Relaxed structures from a DFT study of Si (Fd-3m); in uniaxial strain normal to (100)

They can include metastable forms, forms that only their symmetry keeps from distorting, and reference structures, such as a clean host or a free molecule. Many lattices were held, and may come from another functional.

The crystal (Si), relaxed in r2SCAN with its uniaxial tensile strain held at 1.2% and no other strain:
{"group": "I4_1/amd", "origin": 2, "cell": {"a": 3.847, "c": 5.505}, "sites": [["Si", "4b", 0, 0.25, 0.375]]}

The crystal (Si), relaxed in r2SCAN with its uniaxial tensile strain held at 3% and no other strain:
{"group": "I4_1/amd", "origin": 2, "cell": {"a": 3.847, "c": 5.603}, "sites": [["Si", "4b", 0, 0.25, 0.375]]}

The crystal (Si), relaxed in r2SCAN with its uniaxial tensile strain held at 6% and no other strain:
{"group": "I4_1/amd", "origin": 2, "cell": {"a": 3.847, "c": 5.766}, "sites": [["Si", "4b", 0, 0.25, 0.375]]}

The crystal (Si), relaxed in r2SCAN with its uniaxial tensile strain held at 9% and no other strain:
{"group": "I4_1/amd", "origin": 2, "cell": {"a": 3.847, "c": 5.93}, "sites": [["Si", "4b", 0, 0.25, 0.375]]}

The crystal (Si), relaxed in r2SCAN with its uniaxial tensile strain held at 12% and no other strain:
{"group": "I4_1/amd", "origin": 2, "cell": {"a": 3.847, "c": 6.093}, "sites": [["Si", "4b", 0, 0.25, 0.375]]}

The crystal (Si), relaxed in r2SCAN with its uniaxial tensile strain held at 15% and no other strain:
{"group": "I4_1/amd", "origin": 2, "cell": {"a": 3.847, "c": 6.256}, "sites": [["Si", "4b", 0, 0.25, 0.375]]}

The crystal (Si), relaxed in r2SCAN with its uniaxial tensile strain held at 18% and no other strain:
{"group": "I4_1/amd", "origin": 2, "cell": {"a": 3.847, "c": 6.419}, "sites": [["Si", "4b", 0, 0.25, 0.375]]}

The crystal (Si), relaxed in r2SCAN with its uniaxial tensile strain held at 21% and no other strain:
{"group": "I4_1/amd", "origin": 2, "cell": {"a": 3.847, "c": 6.582}, "sites": [["Si", "4b", 0, 0.25, 0.375]]}

The crystal (Si), relaxed in r2SCAN with its uniaxial tensile strain held at 24% and no other strain:
{"group": "I4_1/amd", "origin": 2, "cell": {"a": 3.847, "c": 6.746}, "sites": [["Si", "4b", 0, 0.25, 0.375]]}

The crystal (Si), relaxed in r2SCAN with its uniaxial tensile strain held at 27% and no other strain:
{"group": "I4_1/amd", "origin": 2, "cell": {"a": 3.847, "c": 6.909}, "sites": [["Si", "4b", 0, 0.25, 0.375]]}

The crystal (Si), relaxed in r2SCAN with its uniaxial tensile strain held at 30% and no other strain:
{"group": "I4_1/amd", "origin": 2, "cell": {"a": 3.847, "c": 7.072}, "sites": [["Si", "4b", 0, 0.25, 0.375]]}

The crystal (Si), relaxed in r2SCAN with its uniaxial tensile strain held at 33% and no other strain:
{"group": "I4_1/amd", "origin": 2, "cell": {"a": 3.847, "c": 7.235}, "sites": [["Si", "4b", 0, 0.25, 0.375]]}

The crystal (Si), relaxed in r2SCAN with its uniaxial tensile strain held at 36% and no other strain:
{"group": "I4_1/amd", "origin": 2, "cell": {"a": 3.847, "c": 7.398}, "sites": [["Si", "4b", 0, 0.25, 0.375]]}

The crystal (Si), relaxed in PBEsol with its uniaxial tensile strain held at 1.2% and no other strain:
{"group": "I4_1/amd", "origin": 2, "cell": {"a": 3.844, "c": 5.501}, "sites": [["Si", "4b", 0, 0.25, 0.375]]}

The crystal (Si), relaxed in PBEsol with its uniaxial tensile strain held at 3% and no other strain:
{"group": "I4_1/amd", "origin": 2, "cell": {"a": 3.844, "c": 5.599}, "sites": [["Si", "4b", 0, 0.25, 0.375]]}

The crystal (Si), relaxed in PBEsol with its uniaxial tensile strain held at 6% and no other strain:
{"group": "I4_1/amd", "origin": 2, "cell": {"a": 3.844, "c": 5.762}, "sites": [["Si", "4b", 0, 0.25, 0.375]]}

The crystal (Si), relaxed in PBEsol with its uniaxial tensile strain held at 9% and no other strain:
{"group": "I4_1/amd", "origin": 2, "cell": {"a": 3.844, "c": 5.925}, "sites": [["Si", "4b", 0, 0.25, 0.375]]}

The crystal (Si), relaxed in PBEsol with its uniaxial tensile strain held at 12% and no other strain:
{"group": "I4_1/amd", "origin": 2, "cell": {"a": 3.844, "c": 6.088}, "sites": [["Si", "4b", 0, 0.25, 0.375]]}

The crystal (Si), relaxed in PBEsol with its uniaxial tensile strain held at 15% and no other strain:
{"group": "I4_1/amd", "origin": 2, "cell": {"a": 3.844, "c": 6.251}, "sites": [["Si", "4b", 0, 0.25, 0.375]]}

The crystal (Si), relaxed in PBEsol with its uniaxial tensile strain held at 18% and no other strain:
{"group": "I4_1/amd", "origin": 2, "cell": {"a": 3.844, "c": 6.414}, "sites": [["Si", "4b", 0, 0.25, 0.375]]}

The crystal (Si), relaxed in PBEsol with its uniaxial tensile strain held at 21% and no other strain:
{"group": "I4_1/amd", "origin": 2, "cell": {"a": 3.844, "c": 6.577}, "sites": [["Si", "4b", 0, 0.25, 0.375]]}

The crystal (Si), relaxed in PBEsol with its uniaxial tensile strain held at 24% and no other strain:
{"group": "I4_1/amd", "origin": 2, "cell": {"a": 3.844, "c": 6.74}, "sites": [["Si", "4b", 0, 0.25, 0.375]]}

The crystal (Si), relaxed in PBEsol with its uniaxial tensile strain held at 27% and no other strain:
{"group": "I4_1/amd", "origin": 2, "cell": {"a": 3.844, "c": 6.904}, "sites": [["Si", "4b", 0, 0.25, 0.375]]}

The crystal (Si), relaxed in PBEsol with its uniaxial tensile strain held at 30% and no other strain:
{"group": "I4_1/amd", "origin": 2, "cell": {"a": 3.844, "c": 7.067}, "sites": [["Si", "4b", 0, 0.25, 0.375]]}

The crystal (Si), relaxed in PBEsol with its uniaxial tensile strain held at 33% and no other strain:
{"group": "I4_1/amd", "origin": 2, "cell": {"a": 3.844, "c": 7.23}, "sites": [["Si", "4b", 0, 0.25, 0.375]]}

The crystal (Si), relaxed in PBEsol with its uniaxial tensile strain held at 36% and no other strain:
{"group": "I4_1/amd", "origin": 2, "cell": {"a": 3.844, "c": 7.393}, "sites": [["Si", "4b", 0, 0.25, 0.375]]}

The crystal (Si), relaxed in RPBE with its uniaxial tensile strain held at 1.2% and no other strain:
{"group": "I4_1/amd", "origin": 2, "cell": {"a": 3.887, "c": 5.564}, "sites": [["Si", "4b", 0, 0.25, 0.375]]}

The crystal (Si), relaxed in RPBE with its uniaxial tensile strain held at 3% and no other strain:
{"group": "I4_1/amd", "origin": 2, "cell": {"a": 3.887, "c": 5.663}, "sites": [["Si", "4b", 0, 0.25, 0.375]]}

The crystal (Si), relaxed in RPBE with its uniaxial tensile strain held at 6% and no other strain:
{"group": "I4_1/amd", "origin": 2, "cell": {"a": 3.887, "c": 5.828}, "sites": [["Si", "4b", 0, 0.25, 0.375]]}

The crystal (Si), relaxed in RPBE with its uniaxial tensile strain held at 9% and no other strain:
{"group": "I4_1/amd", "origin": 2, "cell": {"a": 3.887, "c": 5.992}, "sites": [["Si", "4b", 0, 0.25, 0.375]]}

The crystal (Si), relaxed in RPBE with its uniaxial tensile strain held at 12% and no other strain:
{"group": "I4_1/amd", "origin": 2, "cell": {"a": 3.887, "c": 6.157}, "sites": [["Si", "4b", 0, 0.25, 0.375]]}

The crystal (Si), relaxed in RPBE with its uniaxial tensile strain held at 15% and no other strain:
{"group": "I4_1/amd", "origin": 2, "cell": {"a": 3.887, "c": 6.322}, "sites": [["Si", "4b", 0, 0.25, 0.375]]}

The crystal (Si), relaxed in RPBE with its uniaxial tensile strain held at 18% and no other strain:
{"group": "I4_1/amd", "origin": 2, "cell": {"a": 3.887, "c": 6.487}, "sites": [["Si", "4b", 0, 0.25, 0.375]]}

The crystal (Si), relaxed in RPBE with its uniaxial tensile strain held at 21% and no other strain:
{"group": "I4_1/amd", "origin": 2, "cell": {"a": 3.887, "c": 6.652}, "sites": [["Si", "4b", 0, 0.25, 0.375]]}

The crystal (Si), relaxed in RPBE with its uniaxial tensile strain held at 24% and no other strain:
{"group": "I4_1/amd", "origin": 2, "cell": {"a": 3.887, "c": 6.817}, "sites": [["Si", "4b", 0, 0.25, 0.375]]}

The crystal (Si), relaxed in RPBE with its uniaxial tensile strain held at 27% and no other strain:
{"group": "I4_1/amd", "origin": 2, "cell": {"a": 3.887, "c": 6.982}, "sites": [["Si", "4b", 0, 0.25, 0.375]]}

The crystal (Si), relaxed in RPBE with its uniaxial tensile strain held at 30% and no other strain:
{"group": "I4_1/amd", "origin": 2, "cell": {"a": 3.887, "c": 7.147}, "sites": [["Si", "4b", 0, 0.25, 0.375]]}

The crystal (Si), relaxed in RPBE with its uniaxial tensile strain held at 33% and no other strain:
{"group": "I4_1/amd", "origin": 2, "cell": {"a": 3.887, "c": 7.312}, "sites": [["Si", "4b", 0, 0.25, 0.375]]}

The crystal (Si), relaxed in RPBE with its uniaxial tensile strain held at 36% and no other strain:
{"group": "I4_1/amd", "origin": 2, "cell": {"a": 3.887, "c": 7.477}, "sites": [["Si", "4b", 0, 0.25, 0.375]]}
